Relaxed point defects in AlZnPS (Pca21)

Each is one defect in a periodic cell, named by the atoms that it adds and removes. Nearby atoms may have rearranged, and its site needn't be the most stable one. Unless it was free, the lattice is the bulk crystal's, which may come from another functional.

P in place of one S atom (Al40P41S39Zn40, charge -1), relaxed in r2SCAN:
160
Lattice="0 15.2958 0 6.6464 7.6479 -12.6118 -13.2928 7.6479 -6.3059" pbc="T T T"
P -2.743 14.342 -16.6
P -6.081 16.242 -16.594
P -2.726 21.977 -16.593
P -6.079 23.913 -16.598
S -2.771 18.169 -16.497
P -6.11 20.044 -16.499
S -2.789 25.812 -16.503
S -6.115 27.717 -16.504
Al -7.18 14.35 -15.806
Al -0.539 14.349 -15.803
Al -3.869 16.259 -15.815
Zn -7.159 18.156 -15.758
Zn -3.95 20.155 -15.753
Al -7.169 21.965 -15.808
Al -0.537 22.001 -15.804
Al -3.871 23.873 -15.815
Zn -3.863 12.495 -15.746
Zn -0.546 18.084 -15.738
Zn -7.186 25.744 -15.737
Zn -0.545 25.738 -15.737
P -7.226 14.337 -13.45
P -3.906 16.255 -13.454
P -3.906 23.895 -13.455
S -0.527 10.524 -13.352
S -3.851 12.42 -13.356
S 2.799 12.422 -13.353
P -0.581 14.338 -13.449
P 2.747 16.251 -13.447
S -0.527 18.168 -13.352
P -7.238 22.004 -13.437
P -0.581 21.99 -13.449
P 2.746 23.904 -13.448
S -7.177 25.823 -13.351
S -7.185 18.152 -13.331
S -3.84 20.07 -13.332
S 2.793 20.07 -13.349
Al -9.43 14.354 -12.654
Al -2.79 14.354 -12.655
Al 0.541 16.242 -12.65
Al 3.866 21.999 -12.651
Al 0.54 23.889 -12.65
Zn -2.781 10.437 -12.59
Zn 3.889 10.445 -12.575
Zn -6.101 12.5 -12.58
Zn 0.554 12.501 -12.582
Al 3.88 14.349 -12.642
Al -6.112 16.246 -12.648
Zn -9.421 18.09 -12.58
Zn -2.783 18.099 -12.585
Zn 3.873 18.091 -12.577
Zn -6.109 20.144 -12.616
Zn 0.54 20.148 -12.581
Al -9.43 22.002 -12.643
Al -2.79 21.99 -12.649
Al -6.112 23.889 -12.647
Zn -9.427 25.738 -12.586
P 3.901 6.693 -10.299
P 0.572 8.601 -10.297
P -9.388 14.342 -10.304
P -2.746 14.338 -10.299
P 3.894 14.361 -10.293
P -6.067 16.246 -10.292
P 0.567 16.257 -10.297
P -9.393 21.99 -10.289
P -2.748 21.987 -10.292
P -6.068 23.899 -10.292
S -9.439 10.517 -10.206
S -2.796 10.522 -10.202
S 3.835 10.506 -10.202
S -6.119 12.417 -10.197
S 0.53 12.422 -10.2
S -9.443 18.167 -10.193
S -2.798 18.17 -10.196
S 3.849 18.177 -10.196
S -6.123 20.068 -10.205
S 0.524 20.068 -10.198
Al -3.865 8.595 -9.496
Al 2.78 8.6 -9.502
Al -7.187 14.346 -9.491
Al -0.54 14.347 -9.501
Al -10.509 16.239 -9.488
Al -3.864 16.242 -9.497
Al 2.776 16.245 -9.503
Al -7.186 21.993 -9.496
Al -0.545 21.997 -9.499
Al -10.511 23.892 -9.486
Zn -7.193 10.439 -9.425
Zn -0.545 10.448 -9.434
Zn -10.505 12.5 -9.43
Zn -3.869 12.497 -9.431
Zn 2.801 12.497 -9.443
Zn -7.187 18.092 -9.434
Zn -0.553 18.094 -9.426
Zn -10.51 20.147 -9.426
Zn -3.878 20.147 -9.436
Zn 2.778 20.155 -9.432
P -0.587 6.692 -7.148
P -10.555 8.611 -7.136
P -3.903 8.607 -7.144
P 2.737 8.606 -7.147
S -10.5 12.426 -7.073
P -7.231 14.336 -7.14
P -0.583 14.338 -7.147
P -10.553 16.244 -7.139
P -3.905 16.249 -7.145
P 2.737 16.253 -7.148
P -7.231 21.991 -7.141
S 2.791 4.776 -7.049
S -7.183 10.522 -7.042
S -0.53 10.524 -7.048
S -3.854 12.419 -7.044
S 2.798 12.422 -7.047
S -7.178 18.166 -7.044
S -0.535 18.172 -7.044
S -10.5 20.068 -7.042
S -3.858 20.069 -7.048
Zn 0.541 4.856 -6.277
Al -2.79 6.701 -6.343
Al -12.765 8.61 -6.332
Al -6.11 8.598 -6.343
Al 0.538 8.593 -6.344
Zn -2.778 10.443 -6.267
Zn -9.448 10.466 -6.256
Zn -6.109 12.496 -6.268
Zn 0.554 12.503 -6.28
Al -9.44 14.333 -6.331
Al -2.786 14.348 -6.341
Al -12.763 16.228 -6.334
Al -6.111 16.237 -6.342
Al 0.538 16.242 -6.345
Zn -9.432 18.083 -6.271
Zn -2.787 18.091 -6.276
Zn -12.751 20.148 -6.271
Zn -6.111 20.146 -6.278
Al -9.438 22.002 -6.34
Zn -12.76 12.506 -6.177
P -2.743 6.689 -3.994
P -6.058 8.599 -3.99
P 0.582 8.602 -3.995
P -2.739 14.34 -3.989
P 0.581 16.25 -3.996
P -6.058 16.256 -3.991
S -6.116 4.772 -3.897
S 0.535 4.77 -3.902
S -2.792 10.524 -3.888
S -6.112 12.417 -3.888
S 0.531 12.419 -3.896
S -2.794 18.172 -3.899
Al -0.537 6.698 -3.191
Al -3.857 8.591 -3.186
Al -0.534 14.349 -3.187
Al -3.858 16.246 -3.187
Zn -0.543 2.793 -3.124
Zn -3.867 4.853 -3.119
Zn -0.539 10.441 -3.12
Zn -3.868 12.503 -3.12
P -0.574 6.681 -0.857
S -0.532 2.872 -0.77
P -0.576 14.341 -0.837
S -0.526 10.523 -0.741
